Relaxed structures from a DFT study of a regular O atom near the interface of amorphous Al2O3 on amorphous In3GaZn2O8

They can include metastable forms and reference structures, such as a clean host or a free molecule. Learned potentials proposed many of the starting structures, and made any amorphous part.

A reaction's end (Al52Ga10HIn30O158Zn20, charge +1), relaxed in r2SCAN:
271
Lattice="11 0 0 0 11 0 0 0 26.1985" pbc="T T T"
O 0.334 10.059 0.216
O 7.54 9.472 0.253
In 8.232 3.52 0.419
O 5.534 7.15 0.611
In 2.552 3.745 0.65
Zn 6.946 0.238 0.828
Zn 3.606 0.338 0.791
O 9.222 5.188 1.009
Ga 5.726 5.266 1.054
In 3.467 7.453 1.113
In 9.394 9.104 1.093
O 5.977 3.196 1.162
O 1.318 7.726 1.17
O 3.85 5.216 1.423
In 0.09 6.025 1.436
Zn 0.044 2.435 1.638
O 9.179 2.242 1.725
O 3.272 9.669 1.745
O 3.291 2.042 1.917
Zn 1.338 9.711 1.966
O 1.033 3.994 2.279
O 5.843 0.118 2.435
O 9.438 7.494 2.425
O 0.859 0.796 2.556
O 8.845 10.528 2.57
Zn 8.453 5.734 2.716
In 5.327 2.127 2.805
O 6.522 5.635 2.758
O 3.941 7.259 3.175
Zn 4.116 5.19 3.421
Ga 10.322 0.105 3.498
Ga 2.332 1.544 3.469
Zn 8.864 2.741 3.547
O 0.561 6.522 3.636
O 0.234 9.447 3.633
In 4.282 9.458 3.577
O 7.158 1.975 3.947
O 9.435 4.519 4.019
Ga 10.183 7.745 4.137
In 7.258 10.704 4.15
O 4.7 3.531 4.216
O 6.155 8.924 4.2
O 3.535 0.372 4.273
In 0.639 4.444 4.33
Zn 2.309 7.13 4.294
O 10.047 1.509 4.607
In 6.405 6.89 4.571
O 2.648 5.3 4.83
O 1.764 2.584 4.88
O 8.53 7.137 5.031
O 2.953 8.716 5.229
Zn 1.185 9.492 5.364
In 6.314 2.876 5.64
O 8.827 10.164 5.579
O 6.837 4.997 5.685
O 10.837 8.119 5.917
Zn 4.291 0.506 6.043
O 6.324 0.491 5.978
In 8.946 5.018 6.061
In 3.158 3.887 6.168
O 0.091 4.842 6.328
O 5.187 6.967 6.3
In 9.159 1.049 6.465
Zn 1.182 1.586 6.506
O 4.51 2.374 6.616
O 8.152 2.963 6.739
O 1.234 10.656 6.848
In 8.85 8.424 6.859
Zn 0.381 6.578 7.062
In 3.883 8.264 7.139
Zn 5.865 5.49 7.324
O 10.638 1.883 7.567
O 4.283 10.311 7.614
O 2.114 2.863 7.708
O 9.359 6.456 7.665
O 1.782 7.77 7.875
In 6.408 10.777 7.998
O 4.177 4.731 8.077
O 7.175 8.774 8.068
Ga 0.929 9.486 8.2
O 8.337 0.563 8.36
In 3.98 2.574 8.698
In 7.783 2.778 8.837
O 10.172 9.192 8.806
O 5.939 1.741 8.886
O 6.839 4.826 8.92
In 0.394 3.043 9.065
Zn 8.636 5.614 9.247
O 4.358 8.066 9.282
O 9.46 3.863 9.672
Zn 2.288 7.506 9.804
O 1.78 9.688 9.837
In 3.906 10.146 9.841
O 3.221 1.119 10.002
In 4.86 5.194 10.047
In 6.561 8.23 10.003
In 9.297 0.064 10.107
O 6.013 10.288 10.219
Ga 10.167 8.059 10.337
O 10.818 1.402 10.43
O 1.859 3.726 10.37
O 8.514 7.208 10.43
O 0.544 6.921 10.632
Zn 1.458 0.465 10.666
O 4.648 3.25 10.724
Zn 5.973 1.63 10.89
O 7.962 1.647 10.852
O 3.207 6.29 11.034
O 6.024 6.485 11.181
O 9.862 9.525 11.52
Ga 3.016 2.732 11.558
In 9.306 2.9 11.773
In 1.443 5.292 11.806
O 3.672 9.54 11.995
Zn 7.896 6.316 12.107
In 4.452 7.495 12.238
O 2.11 1.276 12.329
O 10.882 3.978 12.389
O 6.223 8.648 12.527
O 7.987 4.47 12.557
O 5.267 1.272 12.665
Zn 5.457 10.399 12.67
O 2.892 4.07 12.849
O 10.029 1.392 13.307
Ga 9.897 8.972 13.283
O 8.649 7.583 13.487
Ga 0.851 1.415 13.61
In 2.439 9.459 13.653
O 0.582 8.384 13.789
O 0.884 5.654 14.013
O 3.439 7.539 13.998
Al 10.984 4.179 14.109
Ga 5.847 2.074 14.179
O 5.685 3.92 14.22
Al 7.539 4.174 14.233
Zn 3.853 4.529 14.34
In 7.041 8.523 14.436
O 7.659 2.378 14.495
O 6.285 10.442 14.649
O 1.321 10.94 14.608
O 0.95 2.86 14.738
O 9.394 9.912 14.833
O 9.453 4.42 14.958
Al 0.71 7.061 14.953
In 9.145 1.089 15.19
O 7.31 5.676 15.317
O 3.089 9.384 15.723
Al 3.628 7.636 15.843
O 5.196 1.594 15.911
O 4.074 5.798 15.901
Al 8.998 5.837 15.907
O 10.122 7.228 15.873
O 5.716 7.7 15.912
O 1.904 6.883 16.207
Al 6.029 0.07 16.252
O 3.007 3.547 16.284
Al 9.865 8.955 16.282
Al 1.859 10.528 16.295
Al 5.809 5.845 16.36
Al 1.237 2.638 16.492
O 10.388 2.021 16.686
Al 2.363 5.195 16.694
O 7.761 0.329 16.8
O 2.079 1.153 16.898
O 8.124 8.866 16.854
H 7.979 9.911 16.893
Al 4.523 2.888 16.971
O 0.631 4.297 17.041
O 0.327 9.704 16.952
O 5.743 4.192 17.217
Al 9.786 3.521 17.426
O 5.467 9.849 17.392
O 8.883 5.091 17.494
Al 6.479 8.275 17.526
O 8.022 2.823 17.818
O 6.677 6.45 17.914
O 3.884 7.749 17.858
Al 7.274 4.404 18.109
O 2.589 10.26 18.223
Al 7.881 1.192 18.381
O 2.545 5.306 18.445
Al 4.076 9.406 18.381
O 4.208 2.05 18.471
Al 2.536 1.147 18.739
Al 0.846 9.622 18.709
O 1.416 2.582 18.831
Al 2.729 6.959 18.959
Al 1.113 4.375 19.104
O 6.438 0.585 19.185
O 10.164 3.472 19.207
O 1.34 7.99 19.159
O 6.766 8.543 19.273
O 10.168 9.095 19.301
O 9.315 0.855 19.361
O 0.021 5.746 19.437
O 0.787 0.218 19.577
Al 10.873 1.845 19.566
Al 7.201 6.809 19.692
O 7.488 4.754 19.847
Al 10.663 7.433 19.915
Al 5.059 1.557 19.994
Al 9.421 5.039 19.972
O 8.914 6.816 20.02
O 4.498 9.373 20.162
Al 6.344 9.995 20.336
Al 9.462 10.34 20.292
O 3.339 0.895 20.415
O 3.424 6.784 20.562
O 1.817 4.326 20.913
O 5.915 6.397 20.864
O 5.911 2.846 20.974
O 7.949 10.211 21.087
O 0.411 1.913 21.299
Al 6.105 4.647 21.334
Al 4.81 7.771 21.324
O 5.544 0.381 21.409
Al 0.928 0.202 21.503
Al 3.763 10.492 21.51
O 9.818 4.647 21.646
O 0.135 7.429 21.628
O 2.046 9.832 21.553
Al 2.922 5.509 21.664
O 10.385 10.416 21.767
O 6.145 8.799 21.982
Al 1.346 3.109 22.107
O 4.34 4.576 22.209
Al 6.491 1.687 22.326
Al 1.673 8.166 22.41
Al 0.089 5.766 22.55
O 3.597 8.293 22.593
O 8.153 2.293 22.702
Al 7.529 9.582 22.686
O 7.159 4.862 22.831
O 1.868 6.315 22.824
O 2.737 2.419 23.014
Al 8.793 4.097 22.989
O 3.95 10.921 23.316
O 0.616 4.06 23.35
O 0.996 0.421 23.451
Al 4.117 3.405 23.526
O 8.948 8.901 23.499
Al 10.418 10.002 23.465
O 6.999 0.09 23.58
O 5.562 2.395 23.696
O 9.787 5.888 23.786
Al 2.626 0.871 23.907
O 0.711 8.804 23.874
O 4.968 6.437 24.05
Al 6.512 5.76 24.24
Al 4.105 7.904 24.224
Al 8.528 1.517 24.283
Al 9.207 7.375 24.445
Al 5.383 10.8 24.37
O 9.81 0.327 24.593
O 9.316 3.357 24.613
O 5.349 9.093 24.827
O 7.51 7.109 24.856
Al 0.042 3.856 24.984
O 3.979 3.389 25.306
Al 0.508 0.607 25.392
O 2.779 8.036 25.356
O 2.325 0.622 25.582
Al 5.661 2.588 25.603
O 6.551 4.595 25.573
Al 0.986 8.399 25.64
O 7.436 1.785 25.668
O 5.163 0.766 25.843
O 10.229 7.762 25.82
Al 6.512 8.211 25.843
O 0.435 2.337 25.875
O 0.995 4.961 25.977

A reaction's end (Al52Ga10HIn30O158Zn20, charge +1), relaxed in r2SCAN:
271
Lattice="11 0 0 0 11 0 0 0 26.1985" pbc="T T T"
O 0.345 10.072 0.215
O 7.547 9.478 0.252
In 8.243 3.519 0.413
In 2.561 3.74 0.648
O 5.547 7.161 0.629
Zn 6.948 0.242 0.819
Zn 3.612 0.333 0.78
O 9.235 5.183 1.013
Ga 5.734 5.27 1.053
In 3.473 7.449 1.108
In 9.403 9.115 1.086
O 5.985 3.19 1.159
O 1.323 7.733 1.17
O 3.858 5.212 1.425
In 0.097 6.03 1.427
Zn 0.053 2.424 1.631
O 9.187 2.234 1.716
O 3.28 9.669 1.741
O 3.3 2.033 1.917
Zn 1.344 9.719 1.962
O 1.047 3.975 2.281
O 5.853 0.108 2.434
O 9.445 7.495 2.412
O 0.866 0.79 2.567
O 8.854 10.526 2.576
Zn 8.46 5.734 2.713
In 5.334 2.12 2.798
O 6.529 5.626 2.762
O 3.95 7.253 3.173
Zn 4.117 5.176 3.422
Ga 10.328 0.101 3.51
Ga 2.342 1.539 3.471
Zn 8.871 2.732 3.536
O 0.567 6.508 3.625
O 0.24 9.441 3.629
In 4.292 9.455 3.566
O 7.165 1.968 3.942
O 9.44 4.509 4.014
Ga 10.191 7.737 4.119
In 7.266 10.698 4.144
O 4.7 3.514 4.221
O 6.152 8.925 4.23
O 3.549 0.367 4.275
In 0.644 4.43 4.324
Zn 2.314 7.116 4.279
O 10.051 1.51 4.615
In 6.403 6.881 4.566
O 2.65 5.286 4.835
O 1.771 2.57 4.89
O 8.532 7.128 5.011
O 2.949 8.709 5.213
Zn 1.183 9.487 5.358
In 6.321 2.868 5.633
O 8.843 10.165 5.57
O 6.845 4.982 5.684
O 10.842 8.102 5.902
Zn 4.309 0.495 6.04
O 6.347 0.498 5.986
In 8.949 5.005 6.051
In 3.157 3.865 6.171
O 0.093 4.822 6.324
O 5.163 6.919 6.278
In 9.152 1.044 6.469
Zn 1.178 1.571 6.512
O 4.524 2.36 6.631
O 8.146 2.952 6.758
In 8.865 8.415 6.83
O 1.249 10.64 6.85
Zn 0.381 6.561 7.052
In 3.87 8.241 7.101
Zn 5.857 5.458 7.317
O 10.636 1.857 7.58
O 9.352 6.443 7.647
O 4.308 10.289 7.61
O 2.113 2.843 7.721
O 1.769 7.756 7.864
O 7.151 8.765 7.977
In 6.415 10.772 8.001
O 4.173 4.696 8.084
Ga 0.915 9.47 8.195
O 8.333 0.552 8.378
In 3.982 2.536 8.704
O 10.157 9.18 8.788
In 7.774 2.763 8.852
O 6.826 4.816 8.928
O 5.932 1.693 8.957
In 0.386 3.029 9.074
Zn 8.652 5.583 9.228
O 4.351 8.006 9.21
O 9.456 3.846 9.684
Zn 2.252 7.492 9.797
In 6.529 8.105 9.845
O 1.773 9.661 9.831
In 3.903 10.094 9.813
O 3.234 1.069 9.985
In 4.811 5.202 10.042
In 9.297 0.07 10.129
Ga 10.135 8.059 10.331
O 6.024 10.127 10.295
O 10.835 1.388 10.443
O 1.825 3.76 10.383
O 8.487 7.19 10.382
O 0.505 6.91 10.616
Zn 1.48 0.453 10.667
O 4.619 3.252 10.752
O 7.961 1.663 10.869
Zn 5.973 1.751 10.967
O 3.179 6.298 11.034
O 5.997 6.498 11.163
O 9.822 9.519 11.509
Ga 2.964 2.789 11.565
In 9.293 2.911 11.817
In 1.404 5.331 11.846
O 3.691 9.499 11.954
Zn 7.897 6.319 12.08
O 2.124 1.308 12.325
In 4.433 7.453 12.289
O 10.86 3.999 12.435
Zn 5.578 10.291 12.406
O 7.959 4.48 12.579
O 5.433 1.143 12.722
O 6.166 8.538 12.788
O 2.883 4.105 12.861
O 10.041 1.414 13.327
Ga 9.89 8.977 13.289
O 8.707 7.535 13.441
Ga 0.866 1.461 13.613
In 2.463 9.485 13.635
O 0.601 8.422 13.734
O 0.88 5.689 14.01
O 3.362 7.523 14.009
Ga 5.912 2.037 14.225
O 5.687 3.875 14.247
Al 10.956 4.232 14.16
Al 7.549 4.2 14.274
Zn 3.842 4.478 14.377
O 7.716 2.398 14.524
In 7.069 8.193 14.59
H 7.513 10.528 14.62
O 1.331 10.968 14.582
O 0.914 2.888 14.773
O 9.351 9.969 14.799
O 6.565 10.393 14.796
Al 0.742 7.12 14.936
O 9.42 4.501 15.013
In 9.261 1.175 15.275
O 7.262 5.754 15.319
O 3.069 9.392 15.712
O 10.186 7.282 15.832
O 5.277 1.529 15.946
O 4.025 5.758 15.904
Al 8.976 5.977 15.949
Al 3.602 7.634 15.861
O 5.57 7.661 15.978
O 1.897 6.897 16.224
O 3.009 3.526 16.3
Al 9.73 8.988 16.29
Al 1.827 10.531 16.276
Al 6.219 0.091 16.438
Al 5.737 5.832 16.416
Al 1.252 2.663 16.54
O 8.047 8.441 16.596
Al 2.353 5.204 16.705
O 7.918 0.413 16.84
O 10.425 2.087 16.773
O 2.068 1.149 16.888
O 0.259 9.744 16.927
Al 4.54 2.853 16.958
O 0.637 4.348 17.032
O 5.749 4.163 17.209
Al 9.806 3.625 17.437
O 5.49 9.831 17.399
O 8.881 5.186 17.521
Al 6.522 8.261 17.508
O 8.063 2.91 17.85
O 3.834 7.755 17.87
O 6.601 6.4 17.974
Al 7.267 4.471 18.129
O 2.578 10.26 18.209
Al 7.949 1.266 18.393
Al 4.07 9.406 18.357
O 4.207 2.033 18.456
O 2.54 5.321 18.458
Al 2.534 1.141 18.726
Al 0.813 9.646 18.672
O 1.437 2.609 18.8
Al 2.687 6.981 18.967
O 6.464 0.626 19.13
Al 1.111 4.403 19.127
O 10.21 3.532 19.217
O 1.31 8.03 19.167
O 6.815 8.556 19.25
O 10.136 9.129 19.286
O 9.336 0.927 19.421
O 0.033 5.789 19.464
O 0.796 0.24 19.559
Al 10.897 1.883 19.554
Al 7.2 6.826 19.713
O 7.499 4.777 19.881
Al 10.652 7.475 19.928
Al 5.071 1.574 19.974
Al 9.431 5.075 19.993
O 8.912 6.843 20.055
O 4.516 9.387 20.141
Al 6.364 10.008 20.3
Al 9.468 10.382 20.291
O 3.343 0.91 20.407
O 3.406 6.812 20.564
O 1.827 4.341 20.919
O 5.907 6.418 20.878
O 5.91 2.863 20.968
O 7.953 10.239 21.077
O 0.442 1.932 21.286
Al 6.114 4.665 21.337
Al 4.804 7.794 21.31
O 5.565 0.396 21.373
Al 0.946 0.217 21.485
Al 3.78 10.512 21.489
O 0.136 7.458 21.642
O 2.065 9.849 21.554
O 9.829 4.662 21.661
Al 2.929 5.529 21.666
O 10.402 10.431 21.758
O 6.15 8.816 21.964
Al 1.363 3.123 22.113
O 4.348 4.597 22.213
Al 6.497 1.701 22.313
Al 1.684 8.184 22.407
Al 0.097 5.785 22.556
O 3.607 8.297 22.597
O 8.158 2.305 22.699
Al 7.534 9.595 22.668
O 7.165 4.873 22.838
O 1.872 6.331 22.828
O 2.755 2.432 23.014
Al 8.799 4.104 22.991
O 3.973 10.936 23.297
O 1.008 0.443 23.444
O 0.631 4.072 23.355
Al 4.129 3.422 23.526
O 8.953 8.912 23.486
Al 10.425 10.01 23.452
O 7.004 0.098 23.57
O 5.573 2.408 23.692
O 9.8 5.9 23.797
Al 2.643 0.878 23.892
O 0.724 8.826 23.875
O 4.969 6.434 24.087
Al 6.52 5.767 24.248
Al 4.11 7.905 24.225
Al 8.535 1.52 24.274
Al 9.212 7.391 24.439
Al 5.394 10.801 24.361
O 9.819 0.333 24.584
O 9.326 3.362 24.613
O 5.354 9.097 24.826
O 7.517 7.121 24.856
Al 0.052 3.863 24.983
O 3.991 3.393 25.308
Al 0.523 0.614 25.373
O 2.785 8.044 25.358
O 2.341 0.623 25.568
Al 5.669 2.587 25.599
O 6.568 4.606 25.584
Al 0.993 8.412 25.637
O 7.444 1.787 25.662
O 5.173 0.766 25.838
O 10.236 7.778 25.814
Al 6.516 8.216 25.843
O 0.453 2.341 25.872
O 1.006 4.964 25.983

A reaction's end (Al52Ga10HIn30O158Zn20, charge +1), relaxed in r2SCAN:
271
Lattice="11 0 0 0 11 0 0 0 26.1985" pbc="T T T"
O 0.34 10.071 0.214
O 7.54 9.48 0.253
In 8.235 3.52 0.42
O 5.539 7.161 0.626
In 2.555 3.742 0.654
Zn 6.942 0.243 0.823
Zn 3.605 0.336 0.783
O 9.228 5.184 1.014
Ga 5.728 5.272 1.056
In 3.466 7.453 1.107
In 9.395 9.113 1.091
O 5.979 3.193 1.161
O 1.317 7.733 1.167
O 3.853 5.215 1.426
In 0.091 6.03 1.432
Zn 0.046 2.422 1.637
O 9.18 2.235 1.721
O 3.274 9.671 1.743
O 3.295 2.034 1.921
Zn 1.339 9.719 1.962
O 1.04 3.976 2.282
O 5.847 0.113 2.436
O 9.44 7.493 2.416
O 0.861 0.788 2.568
O 8.849 10.525 2.578
Zn 8.457 5.731 2.718
In 5.33 2.123 2.802
O 6.525 5.629 2.763
O 3.941 7.257 3.172
Zn 4.115 5.181 3.424
Ga 10.323 0.097 3.513
Ga 2.338 1.536 3.473
Zn 8.868 2.73 3.543
O 0.563 6.508 3.626
O 0.237 9.438 3.632
In 4.286 9.454 3.571
O 7.16 1.967 3.947
O 9.437 4.508 4.018
Ga 10.189 7.736 4.124
In 7.26 10.699 4.149
O 4.7 3.521 4.223
O 6.152 8.922 4.219
O 3.544 0.366 4.281
In 0.642 4.431 4.327
Zn 2.309 7.118 4.283
O 10.048 1.506 4.617
In 6.405 6.882 4.57
O 2.647 5.289 4.833
O 1.77 2.573 4.888
O 8.532 7.125 5.017
O 2.947 8.709 5.219
Zn 1.181 9.486 5.362
In 6.318 2.869 5.638
O 8.841 10.161 5.569
O 6.845 4.984 5.691
O 10.841 8.1 5.908
Zn 4.304 0.5 6.048
O 6.338 0.49 5.99
In 8.95 5.003 6.059
In 3.158 3.873 6.174
O 0.093 4.825 6.325
O 5.165 6.928 6.279
In 9.156 1.037 6.474
Zn 1.18 1.572 6.51
O 4.522 2.366 6.634
O 8.146 2.948 6.756
In 8.863 8.41 6.833
O 1.232 10.64 6.852
Zn 0.382 6.559 7.062
In 3.867 8.239 7.111
Zn 5.854 5.466 7.322
O 10.638 1.868 7.572
O 4.295 10.291 7.617
O 2.116 2.844 7.718
O 9.354 6.44 7.66
O 1.769 7.753 7.876
O 7.157 8.759 7.988
In 6.411 10.77 8.009
O 4.166 4.717 8.085
Ga 0.915 9.465 8.197
O 8.337 0.54 8.379
In 3.982 2.559 8.712
In 7.776 2.754 8.847
O 10.159 9.17 8.802
O 5.932 1.701 8.944
O 6.82 4.826 8.937
In 0.395 3.018 9.076
Zn 8.648 5.573 9.238
O 4.351 8 9.219
O 9.457 3.83 9.673
Zn 2.268 7.493 9.817
O 1.775 9.668 9.829
In 3.902 10.108 9.819
In 6.534 8.12 9.864
O 3.23 1.092 10.01
In 9.277 0.03 10.139
In 4.817 5.228 10.052
Ga 10.147 8.022 10.32
O 6.019 10.14 10.269
O 10.81 1.367 10.44
O 1.846 3.708 10.395
O 8.491 7.169 10.407
O 0.523 6.885 10.616
Zn 1.464 0.447 10.67
O 4.63 3.277 10.727
O 7.956 1.637 10.868
Zn 5.981 1.783 10.961
O 3.2 6.306 11.067
O 6.001 6.525 11.2
O 9.79 9.458 11.523
Ga 3.01 2.716 11.574
In 9.322 2.866 11.784
In 1.453 5.285 11.843
O 3.671 9.499 11.949
Zn 7.876 6.322 12.105
O 2.108 1.253 12.341
In 4.457 7.488 12.327
O 10.853 4 12.403
Zn 5.516 10.361 12.443
O 7.931 4.448 12.523
O 5.275 1.216 12.654
O 6.177 8.624 12.804
O 2.904 4.044 12.865
O 10.033 1.37 13.314
Ga 9.882 8.87 13.281
Ga 0.843 1.431 13.619
O 8.597 7.498 13.568
In 2.451 9.517 13.632
O 0.607 8.388 13.699
O 0.895 5.652 14.019
O 3.323 7.548 14.004
Al 10.943 4.209 14.127
O 5.716 3.738 14.248
Al 7.534 4.027 14.179
Ga 5.923 1.819 14.259
Zn 3.896 4.355 14.386
O 7.727 2.291 14.464
H 6.987 6.33 14.58
In 7.159 8.813 14.604
O 1.297 10.95 14.613
O 0.908 2.88 14.747
O 6.366 10.721 14.723
O 9.345 9.864 14.797
O 9.366 4.508 14.902
Al 0.794 7.105 14.908
In 9.178 1.03 15.238
O 7.201 5.692 15.277
O 3.076 9.409 15.715
O 10.238 7.255 15.829
Al 3.619 7.657 15.832
O 4.017 5.771 15.872
Al 9.024 5.975 15.864
O 5.638 7.68 15.917
O 5.241 1.603 16.042
O 1.91 6.915 16.227
O 2.987 3.541 16.288
Al 9.779 8.943 16.314
Al 1.834 10.535 16.296
Al 6.162 0.133 16.422
Al 1.204 2.653 16.511
Al 5.652 5.895 16.514
O 8.085 8.451 16.613
O 10.37 2.073 16.707
Al 2.329 5.21 16.674
O 7.881 0.366 16.863
O 2.042 1.161 16.907
O 0.273 9.734 16.942
Al 4.503 2.899 17.003
O 0.603 4.337 17.016
O 5.71 4.221 17.249
Al 9.754 3.58 17.424
O 8.819 5.147 17.402
O 5.493 9.831 17.393
Al 6.547 8.288 17.492
O 8.014 2.886 17.854
O 3.859 7.744 17.856
O 6.609 6.435 17.973
Al 7.253 4.459 18.13
O 2.583 10.262 18.213
Al 4.077 9.403 18.349
Al 7.918 1.239 18.395
O 2.522 5.32 18.432
O 4.161 2.093 18.509
Al 2.509 1.157 18.745
Al 0.822 9.645 18.689
O 1.397 2.614 18.816
Al 2.693 6.976 18.948
O 6.427 0.629 19.146
Al 1.093 4.405 19.104
O 10.159 3.527 19.202
O 1.314 8.019 19.161
O 6.821 8.573 19.248
O 10.142 9.124 19.293
O 9.319 0.918 19.418
O 0.006 5.78 19.439
O 0.789 0.246 19.563
Al 10.868 1.887 19.568
Al 7.198 6.846 19.713
O 7.5 4.783 19.869
Al 10.651 7.467 19.922
Al 5.045 1.583 19.994
Al 9.418 5.069 20.01
O 8.909 6.842 20.052
O 4.508 9.384 20.139
Al 6.351 10.02 20.301
Al 9.458 10.375 20.292
O 3.319 0.904 20.427
O 3.406 6.805 20.55
O 1.807 4.351 20.913
O 5.906 6.42 20.871
O 5.907 2.868 20.976
O 7.942 10.248 21.081
O 0.42 1.935 21.296
Al 6.103 4.668 21.341
Al 4.799 7.794 21.304
O 5.546 0.399 21.387
Al 0.939 0.22 21.489
O 2.048 9.839 21.549
Al 3.766 10.5 21.498
O 0.134 7.444 21.634
O 9.827 4.654 21.667
Al 2.92 5.53 21.659
O 10.395 10.431 21.757
O 6.144 8.815 21.963
Al 1.352 3.128 22.109
O 4.338 4.599 22.209
Al 6.489 1.702 22.32
Al 1.674 8.182 22.405
Al 0.096 5.782 22.563
O 3.602 8.3 22.589
O 8.15 2.308 22.705
Al 7.524 9.598 22.67
O 7.159 4.878 22.837
O 1.872 6.334 22.829
O 2.745 2.438 23.012
Al 8.791 4.106 23
O 3.958 10.932 23.304
O 1.003 0.441 23.443
O 0.629 4.075 23.36
Al 4.12 3.427 23.528
O 8.943 8.915 23.484
Al 10.417 10.012 23.452
O 6.994 0.101 23.573
O 5.563 2.412 23.695
O 9.791 5.903 23.795
Al 2.635 0.885 23.895
O 0.712 8.822 23.872
O 4.961 6.435 24.08
Al 6.512 5.77 24.249
Al 4.103 7.907 24.221
Al 8.529 1.522 24.279
Al 9.204 7.394 24.439
Al 5.383 10.803 24.364
O 9.813 0.335 24.584
O 9.321 3.365 24.617
O 5.347 9.097 24.825
O 7.509 7.123 24.856
Al 0.047 3.862 24.988
O 3.982 3.396 25.309
Al 0.516 0.614 25.378
O 2.778 8.046 25.354
O 2.334 0.63 25.571
Al 5.661 2.59 25.601
O 6.56 4.607 25.583
Al 0.985 8.412 25.636
O 7.437 1.79 25.665
O 5.165 0.769 25.84
O 10.227 7.78 25.814
Al 6.509 8.219 25.844
O 0.443 2.34 25.875
O 1 4.965 25.985
